Relaxed structures: Pm-3m ScPt(110) on Pnma PtSi(101)

6 cells of ScPt(110) on 3 of PtSi(101), with [1-10] along [1-1-1]; the film is strained by +0.6% and −3.9% in the plane and +1.5% along its normal. The learned potential PET-MAD placed the film on the substrate, for up to three pairs of terminations. DFT then relaxed up to 6 Å on each side of the interface, with the rest of the substrate held and the rest of the film rigid, and the same atoms of each slab alone.

The interface (66 Pt, 30 Sc and 36 Si atoms), relaxed in r2SCAN+rVV10:
132
Lattice="3.6061 8.1648 0 -10.8184 0 0 0 0 35.84" pbc="T T F"
Si -6.311 5.942 6.838
Si -2.705 5.942 6.838
Si 0.901 5.942 6.838
Pt -8.12 4.354 6.934
Pt -4.514 4.354 6.934
Pt -0.908 4.354 6.934
Pt -9.918 0.203 6.97
Pt -6.312 0.203 6.97
Pt -2.706 0.203 6.97
Si -6.313 2.577 7.5
Si -2.707 2.577 7.5
Si 0.899 2.577 7.5
Si -8.114 0.484 8.405
Si -4.508 0.484 8.405
Si -0.901 0.484 8.405
Si -8.106 5.231 9.078
Si -4.499 5.231 9.078
Si -0.893 5.231 9.078
Pt -8.121 2.79 9.333
Pt -4.515 2.79 9.333
Pt -0.909 2.79 9.333
Pt -6.302 6.804 9.361
Pt -2.695 6.804 9.361
Pt 0.911 6.804 9.361
Pt -8.108 0.395 10.856
Pt -4.502 0.395 10.856
Pt -0.896 0.395 10.856
Pt -6.316 4.449 10.916
Pt -2.71 4.449 10.916
Pt 0.896 4.449 10.916
Si -9.914 2.035 11.034
Si -6.308 2.035 11.034
Si -2.702 2.035 11.034
Si -6.311 6.823 11.736
Si -2.705 6.823 11.736
Si 0.901 6.823 11.736
Si -8.114 4.743 12.507
Si -4.508 4.743 12.507
Si -0.901 4.743 12.507
Si -8.105 1.368 13.175
Si -4.493 1.391 13.202
Si -0.905 1.388 13.192
Pt -4.523 7.12 13.338
Pt 2.69 7.144 13.345
Pt -0.915 7.153 13.334
Pt -6.302 3.023 13.364
Pt -2.686 3.033 13.397
Pt 0.923 3.027 13.358
Pt -9.934 0.646 14.906
Pt -6.351 0.63 14.907
Pt -2.729 0.686 14.946
Pt -8.105 4.742 14.876
Pt -4.487 4.749 14.9
Pt -0.861 4.816 14.887
Si -6.283 6.385 15.122
Si -2.69 6.367 15.136
Si 0.911 6.434 15.161
Si -6.389 2.963 15.764
Si 0.915 3.007 15.771
Si -2.738 3.025 15.871
Si -8.144 0.939 16.635
Si -0.896 0.988 16.702
Si -4.511 0.938 16.847
Si -8.04 5.747 17.102
Pt -8.137 3.298 17.333
Pt -4.659 3.317 17.329
Pt -0.852 3.373 17.305
Si -4.449 5.75 17.339
Pt -6.284 7.378 17.335
Pt -2.683 7.387 17.337
Si -0.814 5.766 17.434
Pt 0.996 7.442 17.391
Sc -7.731 0.733 19.405
Sc 0.133 1.939 19.369
Sc -2.892 3.378 19.408
Sc -6.058 4.787 19.401
Sc 1.821 6.091 19.639
Sc -1.059 7.582 19.557
Pt -5.371 2.025 19.745
Pt -3.558 6.15 19.72
Pt -2.245 0.757 19.821
Pt -0.555 4.772 19.766
Pt -8.373 3.38 20.012
Pt -6.563 7.431 20.02
Pt -4.419 4.152 21.718
Pt -6.195 0.037 21.867
Pt -1.43 2.727 21.866
Pt 0.313 6.777 21.948
Sc -0.861 0.039 22.021
Pt -9.222 1.354 21.997
Sc -3.832 1.421 21.953
Sc -6.79 2.726 21.997
Sc 0.929 4.072 22.035
Sc -2.063 5.449 21.951
Pt -7.452 5.455 22.039
Sc -4.99 6.804 21.983
Sc -7.745 0.7 24.314
Pt -2.335 0.7 24.314
Pt -5.34 2.061 24.314
Sc 0.069 2.061 24.314
Pt -8.346 3.422 24.314
Sc -2.936 3.422 24.314
Sc -5.942 4.782 24.314
Pt -0.532 4.782 24.314
Pt -3.537 6.143 24.314
Sc 1.872 6.143 24.314
Pt -6.543 7.504 24.314
Sc -1.133 7.504 24.314
Sc -0.834 0.014 26.625
Sc -3.84 1.375 26.625
Sc -6.845 2.736 26.625
Sc 0.969 4.097 26.625
Sc -2.036 5.457 26.625
Sc -5.042 6.818 26.625
Pt -6.248 0.016 26.665
Pt -9.254 1.377 26.665
Pt -1.44 2.738 26.665
Pt -4.445 4.099 26.665
Pt -7.45 5.459 26.665
Pt 0.363 6.82 26.665
Pt -2.338 0.691 28.73
Pt -5.343 2.052 28.73
Pt -8.348 3.413 28.73
Pt -0.535 4.773 28.73
Pt -3.54 6.134 28.73
Pt -6.545 7.495 28.73
Sc -7.748 0.693 29.051
Sc 0.066 2.054 29.051
Sc -2.94 3.415 29.051
Sc -5.945 4.775 29.051
Sc 1.869 6.136 29.051
Sc -1.136 7.497 29.051

The strained slab of Pm-3m ScPt(110) alone (30 Pt and 30 Sc atoms), relaxed in r2SCAN+rVV10:
60
Lattice="3.6061 8.1648 0 -10.8184 0 0 0 0 23.04" pbc="T T F"
Sc -7.768 0.687 6.766
Sc 0.045 2.049 6.766
Sc -2.96 3.409 6.766
Sc -5.965 4.77 6.766
Sc 1.848 6.13 6.766
Sc -1.157 7.492 6.766
Pt -2.359 0.687 7.076
Pt -5.365 2.049 7.076
Pt -8.369 3.409 7.077
Pt -0.556 4.77 7.076
Pt -3.561 6.13 7.076
Pt -6.567 7.492 7.077
Pt -6.268 0.009 9.177
Sc -0.857 0.009 9.193
Pt -9.27 1.367 9.179
Sc -3.862 1.368 9.192
Sc -6.866 2.73 9.192
Pt -1.459 2.73 9.178
Pt -4.462 4.089 9.178
Sc 0.946 4.089 9.192
Pt -7.47 5.452 9.179
Sc -2.058 5.452 9.192
Sc -5.064 6.811 9.192
Pt 0.346 6.811 9.178
Sc -7.768 0.689 11.522
Pt -2.358 0.689 11.522
Pt -5.363 2.049 11.522
Sc 0.046 2.049 11.522
Pt -8.369 3.41 11.522
Sc -2.959 3.41 11.522
Sc -5.965 4.771 11.522
Pt -0.555 4.771 11.522
Pt -3.561 6.132 11.522
Sc 1.849 6.132 11.522
Pt -6.566 7.492 11.522
Sc -1.156 7.492 11.522
Sc -0.857 0.003 13.834
Sc -3.863 1.364 13.834
Sc -6.868 2.724 13.834
Sc 0.946 4.085 13.834
Sc -2.059 5.446 13.834
Sc -5.065 6.807 13.834
Pt -6.271 0.005 13.873
Pt -9.277 1.366 13.873
Pt -1.463 2.726 13.873
Pt -4.468 4.087 13.873
Pt -7.473 5.448 13.873
Pt 0.34 6.809 13.873
Pt -2.361 0.68 15.939
Pt -5.366 2.04 15.939
Pt -8.371 3.401 15.939
Pt -0.558 4.762 15.939
Pt -3.563 6.123 15.939
Pt -6.568 7.484 15.939
Sc -7.771 0.682 16.259
Sc 0.043 2.042 16.259
Sc -2.963 3.403 16.259
Sc -5.968 4.764 16.259
Sc 1.846 6.125 16.259
Sc -1.159 7.486 16.259
